Relaxed crystal structures

AlB (R-3m), relaxed in r2SCAN:
{"group": "R-3m", "cell": {"a": 2.986, "c": 16.351}, "sites": [["Al", "6c", 0, 0, 0.1009], ["B", "6c", 0, 0, 0.3349]]}
